Relaxed point defects in Mg2GeO4 (Pnma)

Each is one defect in a periodic cell, named by the atoms that it adds and removes. Nearby atoms may have rearranged, and its site needn't be the most stable one. Unless it was free, the lattice is the bulk crystal's, which may come from another functional.

Na in place of one Mg atom (Ge40Mg79NaO160, charge -1), relaxed in r2SCAN:
280
Lattice="-10.2929 -6.0233 9.8262 10.2929 -6.0233 9.8262 0 6.0233 14.7394" pbc="T T T"
Mg -2.296 -1.51 2.513
O 0.956 -1.519 3.922
Mg -0.001 -3.008 4.917
Mg 2.829 -1.504 4.875
Mg 0.002 -0.002 4.898
O -0.94 1.503 5.937
O -3.448 -2.898 6.079
O 1.698 -2.898 6.225
O -0.632 -1.502 6.247
O 1.699 -0.108 6.219
Ge 0.976 -1.501 7.061
Mg -5.149 -3.011 7.371
Mg 5.145 -3.007 7.374
Mg -2.312 -1.503 7.409
Ge -0.976 -4.515 7.686
Ge -0.976 1.505 7.684
O -4.2 -1.503 8.388
O 0.63 -4.516 8.506
O -1.698 -3.123 8.534
O -1.699 0.115 8.534
O 0.63 1.508 8.503
O -4.518 -4.515 8.695
O 5.759 -4.506 8.701
O 3.437 -3.119 8.67
O 3.442 0.123 8.668
O 0.942 -1.501 8.813
Ge -6.132 -4.516 9.512
Ge 4.16 -4.512 9.517
Na -10.291 -6.022 9.826
Mg 0 -6.021 9.826
Mg 7.475 -4.516 9.843
Mg 0.001 -3.008 9.829
Mg 2.831 -1.499 9.791
Mg 0.001 0.007 9.832
Mg 0.001 3.016 9.828
Mg -2.839 -4.517 9.862
Ge -4.169 -1.503 10.138
O -0.945 -4.515 10.846
O -0.948 1.507 10.847
O -3.441 -6.137 10.985
O 6.844 -6.138 10.99
O -3.444 -2.893 10.986
O 6.819 -2.893 10.987
O -5.774 -1.5 10.957
O 4.507 -1.496 10.958
O -3.449 -0.111 10.985
O 1.698 -6.134 11.12
O 1.696 -2.897 11.127
O 1.701 -0.112 11.126
O -8.448 -6.209 11.218
O -0.628 -1.504 11.154
O -6.082 -4.508 11.262
O 4.192 -4.516 11.269
Ge 0.978 -1.502 11.974
Mg -7.987 -4.541 12.25
Mg 2.312 -4.517 12.248
Mg 2.311 1.522 12.249
Mg -2.314 -7.527 12.314
Mg -5.158 -6.024 12.277
Mg 5.154 -6.021 12.279
Mg -5.149 -3.01 12.28
Mg 5.142 -3.008 12.28
Mg -2.312 -1.499 12.318
Mg -5.146 0.002 12.282
Ge -0.977 -4.516 12.596
Ge 9.293 -4.494 12.596
Ge -0.978 1.513 12.599
O -4.201 -7.525 13.298
O 6.09 -7.528 13.306
O -4.201 -1.504 13.3
O 6.087 -1.505 13.301
O -1.697 -5.909 13.443
O -9.676 -4.508 13.412
O 0.63 -4.518 13.414
O -1.697 -3.122 13.441
O -1.704 0.115 13.44
O 0.627 1.485 13.412
O -1.705 2.901 13.444
O 8.582 -5.892 13.456
O 8.585 -3.105 13.482
O -6.825 -5.906 13.605
O 3.447 -5.909 13.578
O -4.509 -4.51 13.605
O 5.773 -4.514 13.611
O -6.838 -3.12 13.584
O 3.443 -3.125 13.583
O 3.449 0.114 13.58
O 0.944 -7.523 13.712
O 0.946 -1.51 13.724
O 1.027 4.4 13.692
Ge -6.112 -4.508 14.433
Ge 4.168 -4.517 14.428
Ge 4.178 1.505 14.428
Mg 2.833 -7.526 14.703
Mg 0.003 -6.025 14.745
Mg 0.002 -3.013 14.739
Mg -7.461 -1.505 14.701
Mg 2.836 -1.502 14.705
Mg -0.001 0.001 14.74
Mg -2.833 -4.516 14.774
Mg 7.465 -4.516 14.775
Mg -2.83 1.512 14.774
Mg 0.012 3.022 14.758
Ge -4.177 -7.525 15.049
Ge -4.17 -1.503 15.05
Ge 6.126 -1.51 15.05
Ge 6.126 -7.528 15.055
O -0.946 -4.514 15.756
O -0.953 1.485 15.759
O -3.458 -8.917 15.892
O -5.781 -7.524 15.873
O 4.518 -7.525 15.87
O -3.453 -6.132 15.897
O 6.845 -6.135 15.904
O -3.447 -2.895 15.897
O 6.841 -2.902 15.903
O -5.776 -1.502 15.87
O 4.519 -1.509 15.868
O -3.451 -0.111 15.897
O -3.455 3.119 15.902
O 1.723 -8.898 15.997
O 1.698 -6.133 16.039
O -8.593 -2.894 16.035
O 1.699 -2.903 16.038
O 1.705 -0.122 16.038
O 1.723 3.088 16.045
O -0.625 -7.526 16.062
O -0.628 -1.513 16.064
O -6.087 -4.507 16.184
O 4.199 -4.519 16.178
O 4.215 1.496 16.178
O -0.626 4.38 16.18
Ge 0.983 -7.539 16.884
Ge 0.977 -1.51 16.885
Ge 1.001 4.492 16.897
Mg -2.314 -7.522 17.23
Mg -5.152 -6.018 17.198
Mg 5.146 -6.024 17.195
Mg -7.982 -4.511 17.16
Mg 2.31 -4.523 17.163
Mg -5.144 -3.006 17.198
Mg 5.145 -3.014 17.193
Mg -2.31 -1.496 17.229
Mg 7.982 -1.508 17.231
Mg -5.146 0.004 17.196
Mg 5.152 -0.002 17.193
Mg 2.315 1.503 17.161
Ge -1 -10.511 17.494
Ge -0.977 -4.51 17.507
Ge -0.983 1.519 17.508
O 0.627 -10.397 18.212
O -4.214 -7.516 18.213
O -4.198 -1.501 18.213
O 6.088 -1.512 18.207
O -1.723 -9.107 18.346
O 0.628 -4.506 18.327
O 0.625 1.506 18.329
O -1.704 -5.897 18.353
O -1.699 -3.117 18.353
O 8.593 -3.126 18.356
O -1.698 0.114 18.353
O -1.722 2.879 18.394
O 3.456 -9.139 18.489
O 3.452 -5.909 18.494
O -4.518 -4.51 18.523
O 5.776 -4.518 18.521
O -6.841 -3.118 18.488
O 3.447 -3.125 18.494
O -6.845 0.116 18.487
O 3.454 0.112 18.495
O -4.518 1.506 18.521
O 5.781 1.504 18.518
O 3.458 2.898 18.499
O 0.953 -7.503 18.632
O 0.947 -1.505 18.635
Ge -6.126 -4.51 19.342
Ge 4.17 -4.517 19.342
Ge -6.126 1.509 19.336
Ge 4.177 1.505 19.342
Mg -0.013 -9.04 19.633
Mg 2.83 -7.532 19.617
Mg -7.464 -1.503 19.616
Mg 2.834 -1.504 19.618
Mg -0.003 0.005 19.646
Mg 0.002 -6.02 19.651
Mg -2.835 -4.518 19.686
Mg 7.462 -4.514 19.69
Mg -0.002 -3.006 19.652
Mg -2.833 1.506 19.688
Ge -4.177 -7.525 19.964
Ge -4.167 -1.502 19.963
Ge 6.113 -1.511 19.958
O -1.027 -10.42 20.699
O -0.946 -4.509 20.667
O -0.944 1.504 20.678
O -3.449 -6.134 20.811
O -3.443 -2.895 20.808
O 6.839 -2.899 20.807
O -5.773 -1.505 20.78
O 4.51 -1.51 20.786
O -3.447 -0.111 20.813
O 6.826 -0.114 20.787
O 1.707 -8.92 20.947
O -8.585 -2.914 20.908
O -8.583 -0.127 20.935
O 1.697 -0.111 20.949
O -0.626 -7.504 20.979
O 1.705 -6.134 20.951
O 1.697 -2.898 20.95
O -0.629 -1.501 20.977
O 9.677 -1.511 20.979
O -6.087 -4.515 21.09
O 4.202 -4.516 21.092
O -6.09 1.509 21.085
O 4.202 1.506 21.093
Ge 0.979 -7.532 21.792
Ge -9.293 -1.526 21.795
Ge 0.978 -1.504 21.795
Mg -2.31 -7.541 22.142
Mg -5.146 -6.022 22.108
Mg 2.312 -4.52 22.074
Mg -5.141 -3.012 22.111
Mg 5.15 -3.01 22.111
Mg -2.311 -1.502 22.144
Mg 7.987 -1.478 22.141
Mg -5.154 0.001 22.112
Mg 5.158 0.004 22.114
Mg 2.314 1.508 22.077
Ge -0.978 -4.517 22.417
O -4.192 -1.503 23.123
O 6.082 -1.512 23.129
O 0.629 -4.515 23.237
O 8.448 0.189 23.173
O -1.7 -5.907 23.265
O -1.696 -3.123 23.264
O -1.697 0.115 23.27
O 3.449 -5.909 23.406
O -4.506 -4.524 23.433
O 5.775 -4.52 23.434
O -6.819 -3.127 23.404
O 3.445 -3.126 23.405
O -6.843 0.118 23.401
O 3.442 0.117 23.406
O 0.948 -7.526 23.544
O 0.946 -1.504 23.545
Ge 4.17 -4.516 24.253
Mg -7.475 -1.504 24.549
Mg 2.84 -1.503 24.529
Mg -0.001 -9.035 24.563
Mg 0 -6.026 24.559
Mg -2.831 -4.521 24.6
Mg 0 -3.012 24.562
Ge -4.16 -1.508 24.874
Ge 6.132 -1.505 24.879
O -0.941 -4.518 25.579
O -3.442 -6.142 25.723
O -3.436 -2.9 25.721
O -5.758 -1.514 25.691
O 4.518 -1.504 25.696
O -0.629 -7.527 25.888
O 1.699 -6.134 25.857
O 1.699 -2.896 25.857
O -0.63 -1.504 25.884
O 4.201 -4.516 26.003
Ge 0.976 -7.525 26.707
Ge 0.976 -1.505 26.705
Mg 2.312 -4.516 26.982
Mg -5.145 -3.012 27.018
Mg 5.15 -3.009 27.02
Ge -0.976 -4.518 27.33
O 0.633 -4.517 28.143
O -1.698 -5.911 28.172
O -1.698 -3.121 28.167
O 3.449 -3.122 28.312
O 0.941 -7.523 28.454
Mg -0.002 -6.017 29.493
Mg -2.829 -4.516 29.517
Mg 0.001 -3.011 29.474
O -0.956 -4.5 30.47
Mg 2.297 -4.509 31.878

Cu in place of one Mg atom (CuGe16Mg31O64, charge -1), relaxed in r2SCAN:
112
Lattice="0 -6.0233 -9.8262 0 6.0233 -9.8262 10.2929 -6.0233 0" pbc="T T T"
Ge 0.943 -1.53 -17.497
Mg 5.157 -3.027 -17.206
Ge 9.305 -4.504 -16.899
O 6.083 -1.518 -16.188
O 0.62 1.515 -16.064
O 8.583 -5.886 -16.017
O 8.594 -3.111 -16.015
O 5.776 -4.529 -15.873
O 3.454 -3.133 -15.901
O 3.47 0.112 -15.866
O 0.945 -1.505 -15.736
Ge 4.172 -4.526 -15.055
Mg 2.821 -1.506 -14.778
Mg 10.277 -9.025 -14.728
Mg 7.468 -4.52 -14.711
Mg 0.004 0.01 -14.743
Ge 6.102 -1.523 -14.438
O 9.345 -4.51 -13.716
O 6.842 -6.142 -13.578
O 6.83 -2.909 -13.584
O 4.505 -1.522 -13.603
O 1.724 -2.86 -13.468
O 9.664 -7.518 -13.406
O 1.69 -0.095 -13.429
O 4.206 -4.526 -13.305
Ge 0.978 -1.499 -12.588
Mg 2.321 -4.494 -12.378
Mg 5.148 -6.032 -12.275
Mg 5.146 -3.022 -12.276
Mg 7.976 -1.485 -12.252
Mg 5.155 -0.007 -12.278
Mg 2.303 1.526 -12.314
Mg 7.988 -7.524 -12.239
Ge 9.313 -4.499 -11.967
O 6.098 -7.532 -11.266
O 0.629 -4.353 -11.302
O 6.072 -1.522 -11.263
O 8.402 0.174 -11.224
O 8.578 -9.12 -11.123
O 8.59 -5.894 -11.122
O 8.564 -3.116 -11.131
O 0.62 1.535 -11.148
O 3.466 -5.943 -10.989
O 5.764 -4.525 -10.953
O 3.439 -3.144 -10.992
O 3.444 0.096 -10.982
O 3.458 2.873 -10.987
O 5.771 1.493 -10.943
O 1.01 4.485 -10.85
O 0.945 -1.477 -10.837
Ge 4.151 -4.538 -10.135
Ge 4.17 1.482 -10.13
Mg 2.827 -1.521 -9.859
Mg 10.241 -9.005 -9.833
Mg 2.84 -7.594 -9.837
Cu 0.895 -5.531 -9.842
Mg 7.451 -4.524 -9.789
Mg 10.23 -2.909 -9.826
Mg 0.012 0.041 -9.821
Mg 7.496 1.449 -9.794
Ge 6.139 -7.549 -9.516
Ge 6.125 -1.516 -9.514
O 9.311 -10.472 -8.801
O 9.33 -4.506 -8.813
O 6.85 -8.939 -8.664
O 4.534 -7.553 -8.7
O 6.843 -6.147 -8.667
O 6.828 -2.914 -8.663
O 4.512 -1.516 -8.696
O 6.825 -0.129 -8.647
O 9.663 -7.491 -8.501
O 1.708 -2.867 -8.516
O 1.7 -0.092 -8.526
O 1.704 3.118 -8.534
O 1.883 -6.214 -8.371
O 4.2 -4.518 -8.384
O 9.627 -1.627 -8.375
O 4.195 1.494 -8.38
Ge 0.971 -1.48 -7.678
Mg 5.129 -6.037 -7.375
Mg 2.317 -4.49 -7.367
Mg 5.151 -3.02 -7.371
Mg 5.136 -0.013 -7.372
Mg 2.298 1.529 -7.411
Mg 7.986 -7.528 -7.328
Mg 7.976 -1.492 -7.305
Ge 9.299 -4.491 -7.064
O 6.082 -1.51 -6.345
O 8.594 -5.901 -6.219
O 8.552 -3.138 -6.172
O 0.615 1.527 -6.243
O 5.781 -4.517 -6.05
O 3.457 -3.131 -6.061
O 3.447 0.104 -6.068
O 0.941 -1.489 -5.929
Ge 4.189 -4.519 -5.207
Mg 10.287 -9.025 -4.913
Mg 10.284 -6.008 -4.907
Mg 7.466 -4.524 -4.88
Mg 2.825 -1.512 -4.938
Ge 6.119 -1.513 -4.595
O 9.337 -4.508 -3.902
O 6.817 -6.147 -3.785
O 4.515 -1.511 -3.773
O 6.833 -2.906 -3.749
O 9.667 -7.522 -3.582
O 1.701 -2.889 -3.638
O 1.702 -0.111 -3.627
O 4.209 -4.518 -3.459
Ge 0.983 -1.5 -2.757
Mg 5.156 -3.022 -2.439
Ge 9.26 -4.526 -2.141

Cu in place of one Mg atom (CuGe16Mg31O64, charge +2, atomic moments summing to 1 μB), loosely relaxed in r2SCAN:
112
Lattice="0 -6.0233 -9.8262 0 6.0233 -9.8262 10.2929 -6.0233 0" pbc="T T T"
Ge 0.975 -1.498 -17.513
Mg 5.149 -3.012 -17.199
Ge 9.33 -4.54 -16.888
O 6.096 -1.503 -16.185
O 8.602 -5.927 -16.052
O 8.601 -3.142 -16.067
O 0.639 1.494 -16.075
O 5.771 -4.52 -15.874
O 3.441 -3.128 -15.897
O 3.435 0.116 -15.923
O 0.948 -1.503 -15.774
Ge 4.168 -4.52 -15.049
Mg 2.848 -1.498 -14.786
Mg 7.453 -4.528 -14.71
Mg 0.001 -0.009 -14.739
Mg 0.001 3.006 -14.745
Ge 6.134 -1.509 -14.438
O 9.35 -4.525 -13.74
O 6.852 -6.149 -13.59
O 6.852 -2.903 -13.589
O 4.524 -1.509 -13.622
O 1.71 -0.143 -13.45
O 9.666 -7.535 -13.417
O 1.664 -2.942 -13.412
O 4.212 -4.526 -13.302
Ge 0.976 -1.518 -12.588
Mg 7.981 -7.537 -12.257
Mg 5.163 -6.03 -12.29
Mg 2.355 -4.547 -12.325
Mg 5.15 -3.019 -12.292
Mg 7.974 -1.574 -12.265
Mg 5.142 -0.011 -12.287
Mg 2.317 1.492 -12.327
Ge 9.319 -4.538 -11.992
O 6.099 -7.542 -11.274
O 6.104 -1.512 -11.278
O 0.634 1.498 -11.169
O 8.61 -9.182 -11.123
O 8.602 -5.925 -11.132
O 0.627 -4.604 -11.092
O 8.605 -3.146 -11.135
O 8.673 0.062 -11.076
O 3.455 -5.919 -10.992
O 5.777 -4.519 -10.954
O 3.441 -3.143 -10.991
O 3.451 0.102 -10.988
O 5.777 1.495 -10.957
O 3.442 2.881 -10.993
O 0.94 -1.527 -10.841
O 0.933 4.545 -10.83
Ge 4.172 -4.527 -10.134
Ge 4.167 1.493 -10.137
Mg 2.868 -7.547 -9.899
Mg 10.29 -3.03 -9.858
Mg 2.832 -1.515 -9.869
Mg 7.463 -4.52 -9.796
Mg 0.004 -3.005 -9.806
Mg 0.001 -0.005 -9.832
Mg 7.427 1.513 -9.765
Ge 6.128 -7.527 -9.526
Ge 6.122 -1.509 -9.53
O 9.362 -10.581 -8.835
O 9.354 -4.508 -8.823
O 6.852 -8.916 -8.67
O 4.517 -7.528 -8.706
O 6.844 -6.136 -8.675
O 6.854 -2.891 -8.673
O 4.517 -1.515 -8.71
O 6.839 -0.117 -8.673
O 1.622 -6.096 -8.589
O 9.667 -1.431 -8.574
O 9.66 -7.533 -8.496
O 1.689 -2.888 -8.529
O 1.693 -0.109 -8.531
O 1.683 3.148 -8.541
O 4.19 -4.523 -8.386
O 4.196 1.508 -8.389
Ge 0.975 -1.496 -7.673
Mg 5.152 -6.023 -7.376
Mg 2.319 -4.46 -7.4
Mg 5.144 -3.015 -7.372
Mg 5.131 -0.004 -7.374
Mg 2.314 1.503 -7.407
Mg 7.977 -7.525 -7.336
Mg 7.94 -1.486 -7.339
Ge 9.318 -4.515 -7.076
O 6.082 -1.508 -6.363
O 8.631 -3.09 -6.252
O 8.584 -5.891 -6.213
O 0.628 1.502 -6.247
O 3.441 -3.131 -6.075
O 3.441 0.114 -6.075
O 5.77 -4.524 -6.041
O 0.944 -1.508 -5.924
Ge 4.16 -4.525 -5.225
Mg 2.841 -1.508 -4.954
Mg 7.447 -4.536 -4.878
Mg -0.001 -0.001 -4.926
Mg 0.001 3.007 -4.918
Ge 6.126 -1.515 -4.615
O 9.345 -4.53 -3.89
O 6.853 -2.906 -3.766
O 4.523 -1.514 -3.79
O 6.859 -6.149 -3.741
O 9.654 -7.527 -3.589
O 1.692 -2.891 -3.597
O 1.691 -0.104 -3.613
O 4.198 -4.53 -3.478
Ge 0.964 -1.492 -2.777
Mg 5.146 -3.022 -2.464
Ge 9.319 -4.535 -2.151
Cu 0.002 -0.007 -0.008

Cu in place of one Mg atom (CuGe16Mg31O64, charge +3), loosely relaxed in r2SCAN:
112
Lattice="0 -6.0233 -9.8262 0 6.0233 -9.8262 10.2929 -6.0233 0" pbc="T T T"
Ge 0.975 -1.494 -17.456
Mg 5.156 -3.016 -17.198
Ge 9.328 -4.517 -16.927
O 6.097 -1.5 -16.184
O 0.721 1.506 -16.133
O 8.672 -5.899 -16.03
O 8.675 -3.133 -16.03
O 5.798 -4.518 -15.87
O 3.464 -3.129 -15.887
O 3.358 0.165 -15.946
O 0.946 -1.502 -15.719
Ge 4.198 -4.518 -15.035
Mg 7.468 -4.518 -14.688
Mg 2.798 -1.574 -14.732
Mg 0 -0.036 -14.678
Mg -0.001 3.048 -14.678
Ge 6.141 -1.502 -14.436
O 9.377 -4.518 -13.727
O 6.843 -6.139 -13.577
O 6.841 -2.897 -13.578
O 4.516 -1.473 -13.649
O 9.669 -7.544 -13.377
O 1.699 -2.901 -13.431
O 1.702 -0.129 -13.417
O 4.209 -4.519 -13.283
Ge 0.983 -1.521 -12.558
Mg 5.136 -6.024 -12.268
Mg 2.286 -4.518 -12.327
Mg 5.136 -3.012 -12.268
Mg 5.163 0.004 -12.28
Mg 2.306 1.506 -12.302
Mg 7.979 -7.532 -12.234
Mg 7.979 -1.503 -12.234
Ge 9.328 -4.517 -11.967
O 6.081 -7.522 -11.271
O 6.082 -1.514 -11.271
O 0.603 -4.518 -11.163
O 8.572 -9.151 -11.125
O 8.597 -5.907 -11.122
O 8.599 -3.127 -11.122
O 8.571 0.117 -11.124
O 0.635 1.505 -11.133
O 3.406 -5.917 -10.969
O 3.408 -3.117 -10.969
O 3.458 0.126 -10.998
O 5.78 1.505 -10.962
O 3.459 2.886 -10.999
O 5.724 -4.519 -10.89
O 0.966 -1.528 -10.802
O 0.965 4.54 -10.801
Ge 4.096 -4.518 -10.133
Ge 4.182 1.506 -10.135
Mg 10.245 -9.043 -9.86
Mg 2.879 -7.584 -9.894
Mg 2.879 -1.451 -9.894
Mg 7.467 -4.517 -9.797
Mg 0.011 -0.007 -9.82
Mg 7.443 1.506 -9.797
Mg 0.011 3.019 -9.819
Ge 6.133 -7.526 -9.523
Ge 6.134 -1.508 -9.523
O 9.337 -10.539 -8.832
O 9.375 -4.518 -8.81
O 6.86 -8.908 -8.663
O 4.525 -7.514 -8.697
O 6.84 -6.123 -8.668
O 6.839 -2.912 -8.667
O 4.525 -1.519 -8.696
O 6.862 -0.126 -8.663
O 9.696 -7.56 -8.493
O 9.696 -1.473 -8.493
O 1.743 -0.185 -8.515
O 1.743 3.198 -8.514
O 1.674 -6.019 -8.414
O 1.673 -3.013 -8.417
O 4.202 1.507 -8.387
O 4.081 -4.516 -8.333
Ge 0.975 -1.516 -7.63
Mg 5.171 -6.039 -7.387
Mg 5.171 -2.994 -7.385
Mg 5.155 0.005 -7.372
Mg 2.336 1.507 -7.388
Mg 7.987 -7.526 -7.336
Cu 2.348 -4.516 -7.338
Mg 7.987 -1.506 -7.335
Ge 9.318 -4.517 -7.061
O 6.098 -1.509 -6.358
O 0.635 1.506 -6.25
O 8.595 -5.911 -6.217
O 8.596 -3.122 -6.218
O 3.357 -3.176 -6.121
O 3.462 0.118 -6.062
O 5.729 -4.518 -6.05
O 0.946 -1.51 -5.893
Ge 4.162 -4.517 -5.197
Mg 10.284 -6.015 -4.896
Mg 7.465 -4.518 -4.878
Mg 10.283 -3.021 -4.894
Mg 2.798 -1.437 -4.907
Ge 6.141 -1.509 -4.609
O 9.335 -4.519 -3.905
O 6.844 -6.129 -3.761
O 6.843 -2.906 -3.761
O 4.516 -1.538 -3.823
O 9.669 -7.514 -3.551
O 1.699 -2.883 -3.591
O 1.701 -0.112 -3.605
O 4.185 -4.518 -3.471
Ge 0.983 -1.491 -2.731
Mg 5.162 -3.017 -2.455
Ge 9.287 -4.518 -2.159
Mg 10.244 -6.014 -0.033
